Relaxed structures from a DFT study of the gas-phase ligand exchange BCl3 + Al(CH3)3 → BCl2CH3 + Al(CH3)2Cl

They can include metastable forms and fragments. Learned potentials proposed many of the starting structures.

The products' complex (1 Al, 1 B, 3 C, 3 Cl and 9 H atoms, singlet), relaxed in ωB97X-D3(BJ):
17
pbc="F F F"
Cl -1.586 -0.86 2.982
B -1.253 -0.899 1.225
Cl 0.681 -1.266 0.964
Cl -1.353 0.961 0.528
Al 0.813 0.709 -0.209
C -2.1 -1.851 0.305
H -3.17 -1.598 0.383
H -1.979 -2.896 0.632
H -1.805 -1.783 -0.753
C 1.97 1.94 0.74
H 1.75 1.949 1.82
H 3.031 1.666 0.617
H 1.856 2.972 0.366
C 0.787 0.301 -2.104
H 0.578 1.201 -2.708
H 1.76 -0.096 -2.439
H 0.019 -0.449 -2.351
